Relaxed structures: amorphous Zn56Ga26Sn18 oxide

A learned potential made each cell by melting and quenching, and DFT then relaxed it at 0 K.

A cell of the glass, with its volume free (Ga12O59Sn8Zn25), relaxed in r2SCAN+rVV10:
104
Lattice="10.8494 0 0 0 10.8494 0 0 0 10.8494" pbc="T T T"
O 2.698 8.427 0.083
Zn 0.938 3.977 0.332
Zn 0.708 9.537 0.352
Zn 5.008 1.44 0.494
Ga 4.77 4.24 0.489
Sn 2.921 6.476 0.47
Zn 0.994 1.337 0.634
O 7.992 6.828 0.64
O 9.978 0.552 0.705
O 2.825 4.49 0.826
O 6.916 1.281 0.854
O 9.908 4.27 0.916
O 0.825 6.43 1.091
O 5.595 8.665 1.16
O 6.656 4.694 1.309
Sn 3.755 9.613 1.404
O 1.966 10.74 1.512
Sn 6.164 6.813 1.643
Zn 6.664 10.3 1.608
O 4.79 3.086 1.988
O 0.782 2.784 2.107
O 10.793 8.971 2.11
O 4.183 6.397 2.211
O 4.79 0.224 2.252
Zn 9.686 10.6 2.417
Ga 9.881 3.682 2.697
Sn 10.537 7.107 2.706
Ga 6.524 3.365 2.84
O 8.324 2.731 2.904
Zn 3.186 3.698 2.881
O 2.977 8.626 3.006
O 7.928 10.31 3.086
O 9.548 5.479 3.234
Zn 1.439 9.817 3.27
O 6.848 7.219 3.497
Ga 3.086 6.816 3.71
Ga 0.998 2.009 3.756
O 0.07 0.422 3.877
Zn 4.404 0.965 3.978
Zn 7.836 1.13 4.018
O 6.038 1.992 4.149
O 2.728 5.016 4.097
O 1.125 6.951 4.144
O 2.736 2.105 4.337
O 6.646 4.607 4.335
O 9.541 7.947 4.335
Zn 7.747 8.824 4.309
O 10.768 3.393 4.485
Zn 8.298 6.008 4.586
Zn 5.767 6.221 5.003
Zn 0.991 5.002 5.096
O 4.206 7.299 5.182
O 1.579 9.48 5.265
O 4.387 10.544 5.461
Zn 6.799 3.095 5.596
Zn 0.186 0.057 5.836
O 8.324 1.664 5.819
Sn 0.215 7.905 5.8
O 7.301 9.52 6.039
Sn 3.341 8.875 6.056
Zn 9.87 2.835 6.171
Zn 2.283 2.614 6.283
O 10.361 6.139 6.341
O 7.335 6.47 6.266
O 0.549 1.691 6.732
O 10.21 9.445 6.725
O 1.678 4.365 6.812
O 2.02 7.441 6.907
Zn 7.886 0.254 7.085
O 8.773 4.111 7.103
Ga 4.703 0.407 7.175
Ga 7.202 8.115 7.175
O 6.084 3.092 7.353
O 3.624 1.904 7.466
Ga 2.397 5.763 7.718
Ga 9.035 5.913 7.656
O 3.682 9.761 7.786
O 4.134 5.136 8.017
O 6.233 0.339 8.161
O 8.665 7.704 8.243
Ga 4.489 3.318 8.273
Ga 7.529 3.529 8.326
O 5.84 8.077 8.418
O 9.249 0.536 8.612
Zn 10.26 9.584 8.611
Zn 0.38 1.461 8.657
Zn 5.523 6.259 8.841
O 7.17 5.208 9.115
O 9.795 5.514 9.413
Zn 2.781 10.041 9.404
O 0.987 10.529 9.42
O 1.871 6.134 9.506
Zn 5.827 9.731 9.485
O 8.263 2.921 9.889
O 1.134 2.518 10.001
O 4.897 2.974 10.03
Ga 0.19 6.638 10.118
Zn 8.379 8.159 10.141
O 10.406 8.342 10.146
Sn 8.373 0.926 10.408
O 7.582 9.86 10.481
O 4.311 10.613 10.467
O 4.879 6.07 10.708
Sn 8.31 4.869 10.792

A cell of the glass, with its volume free (Ga12O59Sn8Zn25), relaxed in r2SCAN+rVV10:
104
Lattice="10.6724 0 0 0 10.6724 0 0 0 10.6724" pbc="T T T"
Zn 8.742 7.408 0.004
O 1.096 5.191 0.166
Zn 4.768 9.114 0.224
O 8.621 5.136 0.367
Zn 6.493 5.163 0.508
O 1.54 7.937 0.512
O 7.411 2.047 0.718
O 2.295 2.613 0.66
Zn 0.323 9.51 0.706
Sn 7.873 10.643 1.136
Zn 2.844 0.78 1.302
O 3.467 6.489 1.391
Zn 0.474 3.011 1.591
O 9.745 7.267 1.631
Zn 3.652 3.405 1.733
O 5.453 4.005 1.694
Zn 0.765 6.327 1.762
O 7.53 8.735 1.773
O 9.844 10.628 1.844
Ga 2.736 8.292 2.008
Ga 6.182 2.254 2.114
O 4.488 8.956 2.147
O 1.816 10.013 2.105
O 4.467 1.438 2.174
Ga 8.914 5.638 2.24
O 7.045 5.972 2.248
O 10.48 4.541 2.722
Zn 6.023 7.807 2.849
O 6.994 0.605 2.865
O 1.193 1.871 3.152
Zn 3.151 5.836 3.221
Zn 8.827 8.351 3.161
Zn 5.106 10.548 3.188
O 1.801 7.253 3.334
Ga 6.07 4.85 3.444
Sn 0.392 0.042 3.499
O 3.132 3.99 3.476
O 6.506 3.005 3.839
O 4.901 6.346 3.767
O 9.05 6.158 4.09
O 10.367 8.868 4.121
Zn 8.004 1.639 4.352
Ga 2.211 2.79 4.484
O 7.088 8.521 4.514
Ga 10.272 4.786 4.676
O 9.649 0.669 4.825
O 4.765 9.9 4.949
O 1.749 10.086 4.945
O 6.566 5.217 5.228
Zn 7.584 6.865 5.24
Sn 1.242 8.048 5.189
O 3.501 1.773 5.364
Zn 5.341 2.441 5.511
O 0.968 3.666 5.499
O 9.03 3.579 5.557
O 6.743 0.94 5.7
Zn 4.636 5.891 5.667
Ga 3.305 10.651 5.738
O 0.465 6.216 5.844
Ga 6.452 9.733 5.841
O 3.09 7.536 5.87
Ga 9.709 10.294 6.4
Ga 7.714 4.431 6.574
O 3.668 4.452 6.621
O 0.082 8.76 6.842
Zn 1.942 5.287 6.887
Zn 10.503 2.887 6.963
O 6.27 3.319 7.035
O 8.087 6.228 7.034
O 8.107 9.546 6.974
Zn 7.731 1.75 7.16
Zn 9.813 6.949 7.166
O 3.012 9.911 7.442
O 9.639 1.183 7.476
O 5.147 6.464 7.469
O 5.644 9.296 7.557
Sn 3.943 8.056 7.679
Ga 4.835 4.196 8.136
O 8.767 3.777 8.325
O 0.879 4.203 8.254
O 2.121 7.025 8.309
O 1.461 1.621 8.481
Zn 6.755 6.463 8.493
O 6.898 1.155 8.737
O 4.141 2.497 8.788
Zn 0.648 8.221 8.796
Sn 7.249 9.769 8.841
Ga 2.309 0.068 8.921
O 10.016 6.74 9.133
Zn 10.19 1.068 9.411
Sn 2.294 3.178 9.39
O 6.296 4.671 9.361
O 3.504 4.794 9.509
O 0.731 9.983 9.528
Zn 5.143 1.124 9.622
O 7.315 7.892 9.565
Zn 7.513 2.964 9.663
Sn 10.088 4.687 9.672
O 4.157 7.834 9.69
O 8.863 10.273 10.045
Sn 2.694 6.465 10.215
O 3.544 0.054 10.271
O 10.336 2.759 10.482
O 6.184 10.305 10.589

A cell of the glass, with its volume free (Ga12O59Sn8Zn25), relaxed in r2SCAN+rVV10:
104
Lattice="10.7317 0 0 0 10.7317 0 0 0 10.7317" pbc="T T T"
O 6.836 9.65 0.226
O 10.389 6.663 0.273
O 4.62 7.668 0.285
Zn 9.11 2.756 0.431
Ga 8.665 5.896 0.493
O 5.314 1.717 0.72
Ga 5.614 3.513 0.726
Zn 1.574 6.49 0.741
O 7.155 6.861 0.804
O 1.969 8.379 0.794
Zn 1.886 3.639 0.93
O 7.51 3.821 0.948
Sn 3.45 0.967 1.099
O 8.49 1.041 1.054
Ga 3.657 8.713 1.495
Ga 0.593 9.523 1.547
Zn 6.346 0.314 1.614
O 0.095 2.983 1.553
O 9.441 8.961 1.574
O 1.7 0.299 1.979
Zn 5.638 6.655 2.058
O 4.42 10.225 2.243
O 3.172 2.683 2.256
O 5.327 4.715 2.268
O 1.599 5.312 2.326
O 9.112 5.388 2.349
Zn 9.918 7.173 2.604
Zn 8.043 9.077 2.945
Zn 8.929 1.111 2.999
Sn 7.409 4.054 2.984
O 3.781 7.493 3.025
O 0.873 8.133 3.094
Sn 10.699 4.057 3.215
O 7.296 0.064 3.307
O 6.056 2.571 3.433
O 6.621 7.813 3.418
O 10.367 10.708 3.638
Ga 1.215 1.025 3.653
O 8.964 2.983 3.679
Sn 4.275 3.502 3.699
Sn 2.138 6.49 3.913
Zn 4.918 8.638 4.177
O 1.099 2.735 4.288
O 9.215 8.007 4.326
O 0.287 5.549 4.537
O 7.033 5.173 4.551
O 3.244 4.95 4.698
Zn 6.448 0.904 4.825
Sn 0.361 9.12 4.832
O 1.942 10.53 4.847
Sn 7.563 7.058 5.156
O 5.108 10.142 5.346
O 3.788 2.416 5.376
O 1.772 7.662 5.52
Zn 3.528 0.438 5.698
Zn 2.121 3.583 5.902
O 5.635 7.569 5.85
O 6.412 2.382 6.079
Zn 7.498 4.083 6.225
Zn 10.404 5.49 6.367
O 7.38 10.721 6.514
O 8.493 5.822 6.575
O 10.648 9.602 6.664
O 7.899 8.27 6.807
Ga 6.175 9.247 6.751
Ga 4.933 2.987 7.047
O 0.563 3.914 7.033
O 8.544 2.839 7.348
O 5.871 4.626 7.32
Zn 5.123 6.436 7.304
Zn 1.777 7.203 7.394
Zn 8.96 9.869 7.458
O 3.22 0.475 7.635
Ga 7.335 1.456 7.669
O 3.289 3.599 7.692
Zn 1.409 10.29 7.714
Ga 10.242 2.651 7.881
O 10.689 6.554 8.047
O 0.694 1.285 8.195
O 3.469 6.659 8.214
Ga 8.471 6.963 8.188
O 5.318 9.272 8.414
O 5.608 1.719 8.46
Zn 2.451 2.116 8.497
O 6.572 6.947 8.746
O 1.738 8.685 8.698
Ga 4.628 0.198 8.864
O 8.53 0.527 8.878
Zn 6.683 4.949 9.108
Zn 3.451 4.942 9.155
O 8.992 8.524 9.24
Zn 0.072 5.059 9.372
O 8.577 5.371 9.425
Zn 3.52 8.341 9.385
Zn 0.14 8.082 9.58
O 10.298 3.138 9.705
O 5.097 4.49 10.065
Zn 0.545 1.397 10.27
O 1.879 5.02 10.26
Ga 6.319 8.007 10.252
O 3.705 10.327 10.343
O 2.388 2.08 10.47
Sn 8.744 10.141 10.567
O 0.054 10.313 10.592

A cell of the glass, with its volume free (Ga12O59Sn8Zn25), relaxed in r2SCAN+rVV10:
104
Lattice="10.6054 0 0 0 10.6054 0 0 0 10.6054" pbc="T T T"
O 3.123 2.668 0.048
O 8.598 2.054 0.088
O 4.462 8.058 0.126
Zn 8.29 0.16 0.391
Sn 1.949 0.92 0.391
O 9.539 9.292 0.425
O 5.15 5.058 0.468
Zn 10.302 2.904 0.738
O 7.211 7.405 0.676
O 2.603 6.517 0.856
Zn 6.053 9.073 0.914
O 3.738 0.4 1.219
O 5.799 2.366 1.342
Zn 0.877 8.604 1.348
O 10.326 6.822 1.392
Ga 7.597 2.756 1.561
Zn 4.258 3.663 1.624
O 7.738 4.562 1.689
Ga 1.328 5.352 1.734
O 0.584 1.254 1.842
Zn 6.376 5.947 1.856
Sn 8.702 8.109 1.92
Ga 3.659 7.705 1.962
O 7.668 9.912 2.085
O 0.071 3.992 2.28
O 2.633 4.16 2.566
O 2.405 8.951 2.602
O 5.062 8.97 2.567
O 8.47 1.847 2.961
Zn 9.184 4.842 2.991
Ga 3.653 10.366 3.042
Zn 9.991 0.321 3.113
O 4.685 6.497 3.107
O 10.285 8.932 3.068
Zn 1.212 2.653 3.296
O 7.449 7.125 3.256
Zn 6.995 0.525 3.477
O 1.788 6.395 3.5
O 2.527 1.209 3.823
O 4.793 3.699 3.759
O 5.066 0.78 3.95
Ga 5.862 8.027 4.06
Sn 3.393 5.285 4.194
O 9.746 6.25 4.244
Sn 0.464 7.642 4.474
Ga 3.852 2.231 4.585
O 8.077 4.305 4.569
Zn 6.35 3.595 4.783
O 6.92 9.528 4.808
Ga 8.922 2.41 4.894
O 0.047 3.064 4.852
O 4.211 8.988 4.932
Ga 8.088 6.149 5.037
O 9.67 0.591 5.054
O 7.137 1.893 5.28
O 2.868 3.765 5.458
O 6.469 6.935 5.546
O 9.852 8.642 5.84
Sn 5.464 10.468 5.845
O 3.952 6.272 6.012
O 1.543 7.314 6.132
Zn 8.392 10.064 6.132
Zn 1.09 3.454 6.328
Zn 0.33 10.344 6.312
O 4.313 1.484 6.365
O 5.743 4.082 6.647
Sn 3.292 8.207 6.561
Ga 5.639 5.926 6.819
O 2.152 10.013 6.776
O 8.49 5.926 6.86
O 6.931 0.288 7.22
Zn 6.826 2.292 7.342
Zn 3.936 3.686 7.296
Zn 9.29 7.629 7.375
Ga 2.965 0.864 7.527
O 8.751 2.805 7.476
O 4.804 9.276 7.452
O 2.247 2.538 7.719
O 0.445 4.556 7.815
Ga 9.169 4.552 7.833
Zn 1.38 6.307 7.921
O 9.927 10.516 7.992
O 7.9 8.401 8.444
O 2.941 7.512 8.495
Zn 6.445 9.565 8.553
Zn 9.622 1.624 8.733
O 3.071 4.844 8.703
O 5.685 6.138 8.663
O 10.548 7.262 8.854
O 5.731 2.694 8.997
O 3.532 0.428 9.227
Ga 1.799 3.556 9.345
Zn 10.4 9.179 9.292
Zn 7.409 6.89 9.422
O 8.352 5.075 9.475
Zn 3.252 9.124 9.604
O 0.662 2.004 9.792
Zn 6.503 4.31 9.762
Sn 3.962 6.237 9.867
Zn 10.022 5.982 10.246
O 6.332 10.545 10.245
Sn 4.938 1.438 10.379
O 1.514 9.637 10.384
O 0.812 4.624 10.549

A cell of the glass, with its volume free (Ga12O59Sn8Zn25), relaxed in r2SCAN+rVV10:
104
Lattice="10.7243 0 0 0 10.7243 0 0 0 10.7243" pbc="T T T"
Ga 1.54 3.998 0.041
O 10.641 3.083 0.052
Zn 8.314 7.111 0.276
O 2.864 2.817 0.479
Ga 0.485 6.918 0.622
Zn 7.316 10.205 0.558
O 0.51 0.419 0.674
O 8.785 8.951 0.847
Zn 4.994 7.527 0.994
O 1.543 5.488 1.184
O 6.567 6.305 1.164
Ga 4.445 10.555 1.266
O 8.036 1.199 1.364
Zn 9.959 1.725 1.509
O 5.777 9.251 1.529
O 0.673 8.522 1.56
O 9.586 6.583 1.785
O 5.446 3.707 1.973
Ga 3.784 2.746 2.08
Ga 1.389 10.425 2.21
O 4.815 1.222 2.405
O 3.136 9.617 2.361
Zn 6.68 2.14 2.496
O 4.153 6.434 2.464
Sn 9.704 8.527 2.714
Ga 2.431 5.563 2.805
O 2.191 1.291 2.937
Sn 5.958 5.417 2.936
Zn 9.458 5.098 3.094
O 10.042 2.324 3.305
O 2.869 3.855 3.325
O 7.696 4.55 3.452
Zn 3.429 8.096 3.468
Zn 6.191 9.155 3.483
O 0.105 10.023 3.553
O 1.826 7.013 3.726
Zn 1.137 2.691 3.803
O 8.112 9.177 3.801
Zn 3.508 0.471 4.119
O 0.34 4.875 4.095
O 6.393 7.202 4.14
O 7.039 1.805 4.407
O 9.764 7.253 4.411
Zn 9.009 1.364 4.632
O 5.106 10.144 4.687
O 5.214 4.825 4.779
Ga 0.671 6.562 5.088
Zn 7.171 3.788 5.189
Zn 3.603 3.72 5.265
O 3.99 7.601 5.257
Sn 8.109 7.794 5.366
Ga 5.823 0.935 5.495
O 4.202 1.864 5.485
Zn 0.318 9.965 5.521
Zn 10.569 3.915 5.746
Ga 5.449 6.424 5.715
O 1.601 2.884 5.778
O 2.281 10.456 5.83
O 8.995 2.942 5.914
O 9.347 0.002 6.035
O 7.455 6.024 6.149
O 0.969 8.188 6.206
Sn 2.986 8.691 6.522
O 0.647 5.527 6.714
Zn 2.575 1.427 6.799
O 7.214 8.838 6.774
O 6.584 3.532 7.081
O 6.502 0.674 7.233
O 3.534 4.398 7.168
O 9.368 7.438 7.439
O 5.204 6.628 7.516
Ga 8.231 2.966 7.59
Zn 1.666 3.835 7.621
Sn 8.286 10.341 7.725
Ga 8.232 6.01 7.84
Zn 4.959 3.241 7.947
O 2.527 7.259 7.908
O 4.197 9.357 7.995
O 9.15 4.458 8.181
Sn 0.469 6.993 8.167
O 3.976 1.619 8.313
Zn 6.15 8.022 8.396
O 1.362 1.999 8.469
Sn 3.742 5.818 8.666
Sn 5.234 0.156 8.812
O 8.505 1.615 8.809
O 9.965 10.197 8.802
O 1.87 5.016 9.238
Zn 10.473 1.375 9.273
O 6.892 9.629 9.266
O 7.272 6.514 9.378
O 4.917 4.464 9.6
Zn 2.926 8.701 9.662
O 1.054 8.157 9.783
Zn 2.635 1.437 9.861
O 10.127 6.274 9.924
Zn 9.463 4.435 10.11
O 4.183 7.272 10.057
Ga 6.385 5.114 10.424
O 3.521 10.441 10.363
O 5.817 0.953 10.549
Zn 7.372 2.093 10.451
Zn 10.465 9.533 10.533
O 7.712 3.922 10.689
